Relaxed structures: amorphous Si0.6Sr0.4O0.97N0.42 on GaN

The learned potential PET-MAD made the insulator by melting and quenching. DFT then relaxed each cell, the stacks only partly.

A periodic stack with two interfaces, and hydrogen caps where the channel is cut (Ga120H18N144O56Si31Sr21), relaxed in r2SCAN:
390
Lattice="9.5674 5.5237 0 -9.5674 5.5237 0 0 0 49.2933" pbc="T T T"
Ga 1.578 2.749 0.026
Ga 0.029 5.489 0.004
Ga 1.648 8.236 0.068
Ga -6.363 5.487 0.178
Ga 6.395 5.494 0.319
N -0.018 1.772 0.583
N 4.805 4.506 0.552
N -1.591 4.591 0.619
N -3.149 7.29 0.599
N 3.236 7.275 0.616
N 0.004 7.361 0.591
N -1.556 10.113 0.644
N -4.766 4.543 0.655
N 1.596 4.572 0.706
N -6.399 7.34 0.675
N 6.386 7.344 0.651
N 1.603 10.092 0.698
Ga -0.004 1.831 2.558
Ga 3.181 1.846 2.617
Ga -3.188 1.861 2.619
Ga -4.77 4.593 2.594
Ga -1.597 4.609 2.567
Ga 1.594 4.604 2.603
Ga 4.76 4.583 2.585
Ga -3.18 7.347 2.56
Ga 3.202 7.349 2.567
Ga -0.001 7.361 2.571
Ga -1.568 10.118 2.617
Ga 1.59 10.124 2.623
N 0 0 3.237
N -4.784 2.762 3.237
N -1.595 2.762 3.237
N 1.595 2.762 3.237
N 4.784 2.762 3.237
N -6.378 5.524 3.237
N -3.189 5.524 3.237
N 0 5.524 3.237
N 3.189 5.524 3.237
N 6.378 5.524 3.237
N -1.595 8.286 3.237
N 1.595 8.286 3.237
Ga 0 0 5.194
Ga -4.784 2.762 5.194
Ga -1.595 2.762 5.194
Ga 1.595 2.762 5.194
Ga 4.784 2.762 5.194
Ga -6.378 5.524 5.194
Ga -3.189 5.524 5.194
Ga 0 5.524 5.194
Ga 3.189 5.524 5.194
Ga 6.378 5.524 5.194
Ga -1.595 8.286 5.194
Ga 1.595 8.286 5.194
N -3.189 1.841 5.835
N 0 1.841 5.835
N 3.189 1.841 5.835
N -7.973 4.603 5.835
N -4.784 4.603 5.835
N -1.595 4.603 5.835
N 1.595 4.603 5.835
N 4.784 4.603 5.835
N 7.973 4.603 5.835
N -3.189 7.365 5.835
N 0 7.365 5.835
N 3.189 7.365 5.835
Ga -3.189 1.841 7.792
Ga 0 1.841 7.792
Ga 3.189 1.841 7.792
Ga -7.973 4.603 7.792
Ga -4.784 4.603 7.792
Ga -1.595 4.603 7.792
Ga 1.595 4.603 7.792
Ga 4.784 4.603 7.792
Ga 7.973 4.603 7.792
Ga -3.189 7.365 7.792
Ga 0 7.365 7.792
Ga 3.189 7.365 7.792
N 0 0 8.432
N -4.784 2.762 8.432
N -1.595 2.762 8.432
N 1.595 2.762 8.432
N 4.784 2.762 8.432
N -6.378 5.524 8.432
N -3.189 5.524 8.432
N 0 5.524 8.432
N 3.189 5.524 8.432
N 6.378 5.524 8.432
N -1.595 8.286 8.432
N 1.595 8.286 8.432
Ga 0 0 10.389
Ga -4.784 2.762 10.389
Ga -1.595 2.762 10.389
Ga 1.595 2.762 10.389
Ga 4.784 2.762 10.389
Ga -6.378 5.524 10.389
Ga -3.189 5.524 10.389
Ga 0 5.524 10.389
Ga 3.189 5.524 10.389
Ga 6.378 5.524 10.389
Ga -1.595 8.286 10.389
Ga 1.595 8.286 10.389
N -3.189 1.841 11.029
N 0 1.841 11.029
N 3.189 1.841 11.029
N -7.973 4.603 11.029
N -4.784 4.603 11.029
N -1.595 4.603 11.029
N 1.595 4.603 11.029
N 4.784 4.603 11.029
N 7.973 4.603 11.029
N -3.189 7.365 11.029
N 0 7.365 11.029
N 3.189 7.365 11.029
H -3.189 1.841 12.049
H 0 1.841 12.049
H 3.189 1.841 12.049
H -7.973 4.603 12.049
H -1.595 4.603 12.049
H 4.784 4.603 12.049
H -3.189 7.365 12.049
H 0 7.365 12.049
H 3.189 7.365 12.049
H -3.189 1.841 16.009
H 0 1.841 16.009
H 3.189 1.841 16.009
H -7.973 4.603 16.009
H -1.595 4.603 16.009
H 4.784 4.603 16.009
H -3.189 7.365 16.009
H 0 7.365 16.009
H 3.189 7.365 16.009
N -3.189 1.841 17.029
N 0 1.841 17.029
N 3.189 1.841 17.029
N -7.973 4.603 17.029
N -4.784 4.603 17.029
N -1.595 4.603 17.029
N 1.595 4.603 17.029
N 4.784 4.603 17.029
N 7.973 4.603 17.029
N -3.189 7.365 17.029
N 0 7.365 17.029
N 3.189 7.365 17.029
Ga 0 0 17.669
Ga -4.784 2.762 17.669
Ga -1.595 2.762 17.669
Ga 1.595 2.762 17.669
Ga 4.784 2.762 17.669
Ga -6.378 5.524 17.669
Ga -3.189 5.524 17.669
Ga 0 5.524 17.669
Ga 3.189 5.524 17.669
Ga 6.378 5.524 17.669
Ga -1.595 8.286 17.669
Ga 1.595 8.286 17.669
N 0 0 19.626
N -4.784 2.762 19.626
N -1.595 2.762 19.626
N 1.595 2.762 19.626
N 4.784 2.762 19.626
N -6.378 5.524 19.626
N -3.189 5.524 19.626
N 0 5.524 19.626
N 3.189 5.524 19.626
N 6.378 5.524 19.626
N -1.595 8.286 19.626
N 1.595 8.286 19.626
Ga -3.189 1.841 20.266
Ga 0 1.841 20.266
Ga 3.189 1.841 20.266
Ga -7.973 4.603 20.266
Ga -4.784 4.603 20.266
Ga -1.595 4.603 20.266
Ga 1.595 4.603 20.266
Ga 4.784 4.603 20.266
Ga 7.973 4.603 20.266
Ga -3.189 7.365 20.266
Ga 0 7.365 20.266
Ga 3.189 7.365 20.266
N -3.189 1.841 22.223
N 0 1.841 22.223
N 3.189 1.841 22.223
N -7.973 4.603 22.223
N -4.784 4.603 22.223
N -1.595 4.603 22.223
N 1.595 4.603 22.223
N 4.784 4.603 22.223
N 7.973 4.603 22.223
N -3.189 7.365 22.223
N 0 7.365 22.223
N 3.189 7.365 22.223
Ga 0 0 22.863
Ga -4.784 2.762 22.863
Ga -1.595 2.762 22.863
Ga 1.595 2.762 22.863
Ga 4.784 2.762 22.863
Ga -6.378 5.524 22.863
Ga -3.189 5.524 22.863
Ga 0 5.524 22.863
Ga 3.189 5.524 22.863
Ga 6.378 5.524 22.863
Ga -1.595 8.286 22.863
Ga 1.595 8.286 22.863
N 0 0 24.82
N -4.784 2.762 24.82
N -1.595 2.762 24.82
N 1.595 2.762 24.82
N 4.784 2.762 24.82
N -6.378 5.524 24.82
N -3.189 5.524 24.82
N 0 5.524 24.82
N 3.189 5.524 24.82
N 6.378 5.524 24.82
N -1.595 8.286 24.82
N 1.595 8.286 24.82
Ga 4.783 4.607 25.424
Ga -1.601 10.11 25.45
Ga 1.583 10.119 25.433
Ga -3.191 1.855 25.457
Ga 0 1.861 25.473
Ga 3.183 1.866 25.479
Ga -4.784 4.6 25.454
Ga -1.566 4.607 25.509
Ga 1.589 4.601 25.51
Ga -3.178 7.37 25.494
Ga -0.01 7.385 25.497
Ga 3.184 7.378 25.51
N 4.784 4.633 27.326
N -3.205 1.91 27.378
N -0.008 1.89 27.435
N -8.03 4.645 27.365
N -4.818 4.63 27.398
N 7.937 4.604 27.381
N -0.041 7.494 27.413
N 3.173 1.919 27.453
N -1.494 4.649 27.475
N 1.604 4.607 27.474
N -3.189 7.372 27.47
N 3.164 7.42 27.522
Ga -6.425 5.566 27.911
Ga 6.355 5.575 27.949
Ga 9.487 5.563 27.9
Ga 4.798 2.824 28.02
Ga -3.157 5.503 28.003
Ga 3.2 5.529 28.044
Ga -4.773 2.804 28.117
Ga -1.6 2.799 28.129
Ga 1.561 2.788 28.205
Ga 0.114 5.691 28.19
Ga -1.649 8.339 28.242
Ga 1.554 8.366 28.151
O -6.893 5.72 29.693
O -3.215 5.056 29.768
O 3.728 5.379 29.809
N 6.461 5.444 29.828
O -0.246 0.203 29.916
O 4.988 3.07 29.878
N 0.751 6.321 29.857
N -1.895 2.532 30.025
O -4.634 2.891 30.008
O 1.259 2.759 30.075
N -1.407 8.323 30.147
N 1.393 8.977 30.174
Si 5.064 4.634 30.419
Si -8.243 5.151 30.428
Si 7.694 6.394 30.502
Si 0.179 7.77 30.479
Si -3.213 3.608 30.572
Sr -4.982 6.487 31.259
Sr 3.143 7.14 31.277
Si 1.472 2.214 31.59
Sr -0.141 4.847 31.717
O -8.037 6.044 31.806
Si -1.8 8.082 31.838
O -2.561 6.633 31.896
O 2.977 2.744 32.058
N 4.911 4.797 32.138
O 7.487 6.192 32.108
N -3.103 4.011 32.181
O -0.135 7.619 32.16
O 2.239 5.325 32.569
O 0.397 2.668 32.679
Si 3.365 4.21 32.87
Si 6.49 5.093 32.978
N -2.299 9.112 33.046
Si -2.917 5.464 33.082
N -4.287 6.106 33.817
O -1.502 5.35 33.899
Sr -2.016 2.636 33.985
O 6.241 5.886 34.348
N 3.429 3.683 34.476
Sr 1.823 1.47 34.769
Sr -0.065 7.011 34.768
Sr -3.852 8.382 35.146
Si -4.742 5.227 35.235
O -4.007 3.763 35.279
O 1.093 5.006 35.366
O -6.376 5.138 35.388
Si 2.684 4.532 35.7
N -0.448 2.722 36.063
Sr 5.197 7.251 36.398
O 3.527 5.61 36.499
O -4.311 6.202 36.533
Si 0.424 4.037 36.633
O 0.657 0.397 36.898
Si -0.634 1.315 36.93
O 2.054 3.47 36.887
O -3.061 9.242 37.307
O 0.177 7.84 37.356
N 7.454 6.423 37.51
N -0.228 5.064 37.77
Sr -6.67 5.253 37.859
Si 7.019 4.938 38.234
Si 0.457 6.428 38.378
Sr -3.031 6.831 38.392
O 3.975 8.285 38.564
Sr 3.588 4.626 38.786
Si -0.035 8.747 38.794
O -1.227 9.807 39.075
N 1.903 6.494 39.261
O 5.937 5.371 39.388
N 1.423 9.268 39.379
O -0.633 7.273 39.497
Si 2.645 8.046 39.481
O -4.797 8.172 39.556
Sr -3.368 2.251 40.063
O -6.865 6.516 40.052
O -4.236 5.777 40.333
Si -5.381 6.953 40.494
O -0.832 1.853 40.838
O 3.257 8.236 41.05
Sr -8.764 5.592 41.183
Sr 5.968 3.824 41.37
Sr 0.536 6.28 41.525
O 4.071 5.297 41.903
Si -0.903 2.93 42.03
O -5.285 7.521 42.036
O 0.346 3.965 42.121
N -2.553 3.475 42.228
Si 2.826 8.608 42.576
Sr -3.809 5.607 42.769
N 1.205 8.408 42.875
O -6.234 4.624 43.014
O -1.087 9.926 43.136
Sr 2.559 3.389 43.228
Si 4.514 6.072 43.239
O -1.101 7.122 43.35
N 6.242 6.391 43.422
O 3.849 7.616 43.423
O -0.977 2.114 43.554
Si -0.283 8.516 43.637
Si -2.642 2.503 43.651
O 6.098 3.775 43.856
O 1.803 1.091 44.037
Si 7.147 4.991 44.042
Si -6.619 5.55 44.368
O 3.847 5.318 44.513
N -2.977 3.398 45.055
N -5.213 6.145 45.101
O 1.08 4.29 45.323
Sr -1.072 5.601 45.347
O -0.233 8.62 45.324
O -7.252 4.351 45.386
Sr -0.066 1.78 45.72
N 7.607 5.241 45.658
Sr 3.24 7.253 45.839
Sr 5.123 3.94 46.023
Si -0.956 9.661 46.409
Si -3.229 3.472 46.697
Si -4.898 6.068 46.717
Si -7.675 4.47 46.935
Si 1.532 4.463 46.871
N 3.03 5.149 47.305
N -3.506 5.156 47.257
N 0.321 10.576 47.294
O -4.503 2.616 47.38
O -1.845 2.921 47.45
O -1.771 8.669 47.449
O 1.368 2.925 47.512
O 0.251 5.4 47.476
O -4.819 7.523 47.499
O -6.4 5.422 47.551
O 2.033 8.51 47.574
Ga 3.155 5.431 49.129
Ga -3.183 5.444 49.151
Ga 4.784 8.235 49.229
Ga -1.599 8.275 49.236
Ga 0.048 10.977 49.192
Ga -1.583 2.756 49.257
Ga -4.778 8.131 49.27

A periodic stack with two interfaces, and hydrogen caps where the channel is cut (Ga120H18N144O56Si31Sr21), relaxed in r2SCAN:
390
Lattice="9.5674 5.5237 0 -9.5674 5.5237 0 0 0 49.9833" pbc="T T T"
Ga -6.435 5.432 0.054
Ga 0.063 5.582 0.11
Ga 3.022 5.594 0.14
Ga 1.597 8.039 0.104
Ga 9.499 5.509 0.224
N 0.076 1.868 0.506
N 1.524 10.008 0.545
N -3.095 1.848 0.559
N -4.81 4.559 0.65
N -1.63 4.738 0.595
N 4.678 4.678 0.633
N -3.308 7.459 0.563
N 1.537 4.535 0.729
N 7.915 4.622 0.672
N -6.398 7.23 0.715
N -0.083 7.381 0.721
N 3.263 7.394 0.771
Ga -3.174 1.837 2.524
Ga -3.208 7.375 2.529
Ga 0.008 1.867 2.558
Ga -4.779 4.592 2.583
Ga -1.609 4.625 2.559
Ga 4.78 4.614 2.578
Ga 7.946 4.596 2.602
Ga -6.373 7.351 2.626
Ga -0.023 7.37 2.634
Ga 1.594 10.107 2.602
Ga 1.586 4.592 2.656
Ga 3.212 7.374 2.667
N 0 0 3.237
N -4.784 2.762 3.237
N -1.595 2.762 3.237
N 1.595 2.762 3.237
N 4.784 2.762 3.237
N -6.378 5.524 3.237
N -3.189 5.524 3.237
N 0 5.524 3.237
N 3.189 5.524 3.237
N 6.378 5.524 3.237
N -1.595 8.286 3.237
N 1.595 8.286 3.237
Ga 0 0 5.194
Ga -4.784 2.762 5.194
Ga -1.595 2.762 5.194
Ga 1.595 2.762 5.194
Ga 4.784 2.762 5.194
Ga -6.378 5.524 5.194
Ga -3.189 5.524 5.194
Ga 0 5.524 5.194
Ga 3.189 5.524 5.194
Ga 6.378 5.524 5.194
Ga -1.595 8.286 5.194
Ga 1.595 8.286 5.194
N -3.189 1.841 5.835
N 0 1.841 5.835
N 3.189 1.841 5.835
N -7.973 4.603 5.835
N -4.784 4.603 5.835
N -1.595 4.603 5.835
N 1.595 4.603 5.835
N 4.784 4.603 5.835
N 7.973 4.603 5.835
N -3.189 7.365 5.835
N 0 7.365 5.835
N 3.189 7.365 5.835
Ga -3.189 1.841 7.792
Ga 0 1.841 7.792
Ga 3.189 1.841 7.792
Ga -7.973 4.603 7.792
Ga -4.784 4.603 7.792
Ga -1.595 4.603 7.792
Ga 1.595 4.603 7.792
Ga 4.784 4.603 7.792
Ga 7.973 4.603 7.792
Ga -3.189 7.365 7.792
Ga 0 7.365 7.792
Ga 3.189 7.365 7.792
N 0 0 8.432
N -4.784 2.762 8.432
N -1.595 2.762 8.432
N 1.595 2.762 8.432
N 4.784 2.762 8.432
N -6.378 5.524 8.432
N -3.189 5.524 8.432
N 0 5.524 8.432
N 3.189 5.524 8.432
N 6.378 5.524 8.432
N -1.595 8.286 8.432
N 1.595 8.286 8.432
Ga 0 0 10.389
Ga -4.784 2.762 10.389
Ga -1.595 2.762 10.389
Ga 1.595 2.762 10.389
Ga 4.784 2.762 10.389
Ga -6.378 5.524 10.389
Ga -3.189 5.524 10.389
Ga 0 5.524 10.389
Ga 3.189 5.524 10.389
Ga 6.378 5.524 10.389
Ga -1.595 8.286 10.389
Ga 1.595 8.286 10.389
N -3.189 1.841 11.029
N 0 1.841 11.029
N 3.189 1.841 11.029
N -7.973 4.603 11.029
N -4.784 4.603 11.029
N -1.595 4.603 11.029
N 1.595 4.603 11.029
N 4.784 4.603 11.029
N 7.973 4.603 11.029
N -3.189 7.365 11.029
N 0 7.365 11.029
N 3.189 7.365 11.029
H -3.189 1.841 12.049
H 0 1.841 12.049
H 3.189 1.841 12.049
H -7.973 4.603 12.049
H -1.595 4.603 12.049
H 4.784 4.603 12.049
H -3.189 7.365 12.049
H 0 7.365 12.049
H 3.189 7.365 12.049
H -3.189 1.841 16.009
H 0 1.841 16.009
H 3.189 1.841 16.009
H -7.973 4.603 16.009
H -1.595 4.603 16.009
H 4.784 4.603 16.009
H -3.189 7.365 16.009
H 0 7.365 16.009
H 3.189 7.365 16.009
N -3.189 1.841 17.029
N 0 1.841 17.029
N 3.189 1.841 17.029
N -7.973 4.603 17.029
N -4.784 4.603 17.029
N -1.595 4.603 17.029
N 1.595 4.603 17.029
N 4.784 4.603 17.029
N 7.973 4.603 17.029
N -3.189 7.365 17.029
N 0 7.365 17.029
N 3.189 7.365 17.029
Ga 0 0 17.669
Ga -4.784 2.762 17.669
Ga -1.595 2.762 17.669
Ga 1.595 2.762 17.669
Ga 4.784 2.762 17.669
Ga -6.378 5.524 17.669
Ga -3.189 5.524 17.669
Ga 0 5.524 17.669
Ga 3.189 5.524 17.669
Ga 6.378 5.524 17.669
Ga -1.595 8.286 17.669
Ga 1.595 8.286 17.669
N 0 0 19.626
N -4.784 2.762 19.626
N -1.595 2.762 19.626
N 1.595 2.762 19.626
N 4.784 2.762 19.626
N -6.378 5.524 19.626
N -3.189 5.524 19.626
N 0 5.524 19.626
N 3.189 5.524 19.626
N 6.378 5.524 19.626
N -1.595 8.286 19.626
N 1.595 8.286 19.626
Ga -3.189 1.841 20.266
Ga 0 1.841 20.266
Ga 3.189 1.841 20.266
Ga -7.973 4.603 20.266
Ga -4.784 4.603 20.266
Ga -1.595 4.603 20.266
Ga 1.595 4.603 20.266
Ga 4.784 4.603 20.266
Ga 7.973 4.603 20.266
Ga -3.189 7.365 20.266
Ga 0 7.365 20.266
Ga 3.189 7.365 20.266
N -3.189 1.841 22.223
N 0 1.841 22.223
N 3.189 1.841 22.223
N -7.973 4.603 22.223
N -4.784 4.603 22.223
N -1.595 4.603 22.223
N 1.595 4.603 22.223
N 4.784 4.603 22.223
N 7.973 4.603 22.223
N -3.189 7.365 22.223
N 0 7.365 22.223
N 3.189 7.365 22.223
Ga 0 0 22.863
Ga -4.784 2.762 22.863
Ga -1.595 2.762 22.863
Ga 1.595 2.762 22.863
Ga 4.784 2.762 22.863
Ga -6.378 5.524 22.863
Ga -3.189 5.524 22.863
Ga 0 5.524 22.863
Ga 3.189 5.524 22.863
Ga 6.378 5.524 22.863
Ga -1.595 8.286 22.863
Ga 1.595 8.286 22.863
N 0 0 24.82
N -4.784 2.762 24.82
N -1.595 2.762 24.82
N 1.595 2.762 24.82
N 4.784 2.762 24.82
N -6.378 5.524 24.82
N -3.189 5.524 24.82
N 0 5.524 24.82
N 3.189 5.524 24.82
N 6.378 5.524 24.82
N -1.595 8.286 24.82
N 1.595 8.286 24.82
Ga -3.175 1.846 25.441
Ga -7.968 4.62 25.449
Ga -1.605 4.604 25.433
Ga -0.016 7.372 25.434
Ga 3.186 7.371 25.387
Ga 0.029 1.849 25.505
Ga -4.785 4.61 25.481
Ga 1.588 4.587 25.479
Ga 4.798 4.586 25.471
Ga -6.376 7.339 25.499
Ga -1.576 10.132 25.469
Ga -3.197 7.378 25.563
N -1.595 4.626 27.336
N 3.173 7.372 27.306
N -3.111 1.866 27.368
N -7.951 4.593 27.367
N -4.754 4.57 27.436
N 8.047 4.649 27.374
N -6.342 7.209 27.422
N -0.032 7.384 27.364
N 0.143 1.926 27.462
N 1.625 4.607 27.502
N 4.805 4.583 27.456
N -3.211 7.411 27.616
Ga 3.234 5.559 27.855
Ga 1.563 8.28 27.853
Ga -1.499 2.789 27.974
Ga 6.461 5.547 27.997
Ga -0.018 5.561 27.969
Ga 4.843 8.241 27.988
Ga 0.074 0.09 28.116
Ga -3.182 5.505 28.104
Ga -6.368 5.367 28.15
Ga -1.544 8.362 28.163
Ga 4.643 2.744 28.294
Ga 1.836 2.767 28.274
O -0.481 5.742 29.732
N 4.41 7.711 29.721
N 3.238 2.921 29.781
O -1.212 3.109 29.8
O 1.522 8.397 29.78
O -3.031 5.056 29.915
N -9.097 5.685 29.943
N 6.549 5.692 29.851
N -1.213 8.882 29.993
O -6.246 4.63 30.06
Si -1.516 4.637 30.287
Si 3.106 8.56 30.405
Si 0.327 9.631 30.486
O 5.681 3.287 30.571
Si 7.033 4.256 30.689
Si 5.304 6.561 30.674
Si 4.133 3.701 31.047
N 4.057 5.427 31.161
Sr -1.178 1.41 31.62
Sr -7.171 6.383 31.649
O -1.299 4.659 31.92
N 1.347 5.628 31.912
O 6.053 7.344 31.853
O 3.071 7.868 31.922
Sr -0.731 7.361 32.037
O 0.686 9.442 32.027
O 7.491 4.72 32.146
Si 2.869 6.191 32.198
O -4.88 6.054 32.273
N 4.009 3.044 32.742
Sr -4.021 3.903 32.659
Si 0.218 4.761 32.733
O 0.496 3.117 32.893
O -2.836 7.739 33.114
Si -4.353 7.256 33.176
N 3.41 5.769 33.821
Si 3.533 4.027 34.062
N -0.169 5.534 34.175
O 1.172 1.083 34.267
Si 0.853 2.615 34.442
Sr -2.241 9.747 34.432
O 6.209 6.423 34.686
O -4.474 6.75 34.779
O 2.181 3.529 34.88
O -5.184 4.211 34.904
O -2.655 4.556 34.986
Si 4.705 5.968 35.007
O 4.785 4.235 35.142
O -0.452 3.111 35.372
Si -1.034 4.754 35.363
Si -4.123 5.284 35.418
Sr -7.45 4.857 35.666
Sr 1.529 6.173 35.927
O -0.401 10.076 36.097
N 4.151 6.563 36.431
Sr -2.832 2.214 36.58
O -0.779 5.407 36.807
O -3.899 5.432 37.009
N 2.11 8.252 37.497
N -6.466 6.175 37.619
Si -0.666 10.494 37.608
Si 3.591 7.393 37.753
O 7.424 5.554 37.92
O -4.708 2.949 38.129
Si -4.866 6.241 38.102
O 0.388 0.631 38.189
O -4.098 7.637 38.303
Sr 5.071 4.447 38.459
O -0.301 9.145 38.599
Si -7.615 6.142 38.809
Sr -1.857 6.68 38.839
Si 1.319 8.797 38.871
N 3.482 6.304 39.052
Si -4.464 3.58 39.603
O -7.675 4.663 39.576
N -4.436 5.285 39.568
O 2.202 1.753 39.962
O -2.956 3.004 40.049
O 1.473 7.792 40.193
Sr 7.876 6.133 40.43
Si 3.043 7.113 40.419
O -1.152 4.981 40.501
O 3.987 8.503 40.647
O 6.199 4.505 40.653
Si -4.244 5.979 41.149
Si -2.132 3.927 41.191
O 4.033 3.241 41.338
N -3.242 7.287 41.286
Si 2.883 2.072 41.454
Si 5.725 3.314 41.654
Sr 1.053 4.916 41.691
O -5.791 6.183 41.799
O 2.996 6.364 41.808
O -3.42 4.716 41.945
Sr 1.882 9.711 42.126
N -0.003 0.241 42.151
N -1.323 2.903 42.282
N 1.68 2.585 42.484
Si 0.218 1.792 42.703
O 0.354 6.555 43.22
N 6.113 3.767 43.264
Sr -2.078 6.42 43.429
Sr 4.555 5.913 43.509
Si -1.799 2.755 43.968
Sr 8.478 4.95 44.231
O -0.352 1.949 44.318
O 6.625 7.164 44.319
O 1.083 8.854 44.406
Si 1.102 7.177 44.522
O -1.985 4.121 44.798
Si -3.843 8.756 44.816
O 2.63 6.665 44.882
O -3.838 7.141 45.077
O 4.351 3.897 45.429
O 0.161 6.853 45.823
O -2.611 9.326 45.772
Sr -5.647 7.271 46.667
Sr -2.448 1.824 46.828
Sr -1.632 5.623 46.777
O 8.732 5.228 46.873
Sr 3.514 5.639 46.924
Sr 0.842 8.871 46.939
Si -2.11 9.756 47.312
Si -4.967 4.391 47.96
N 6.198 5.184 48.003
N -3.875 5.636 48.039
N 4.733 8.271 48.005
O -1.219 3.394 48.127
O -6.492 5.052 48.082
N -1.422 8.375 48.06
O 3.145 3.227 48.567
O 1.722 6.493 48.793
Ga -1.532 2.911 49.837
Ga 6.33 5.5 49.821
Ga 1.771 2.786 49.927
Ga -3.301 5.62 49.873
Ga 4.836 8.205 49.939
Ga -1.646 8.312 49.866
Ga 4.584 2.858 49.953
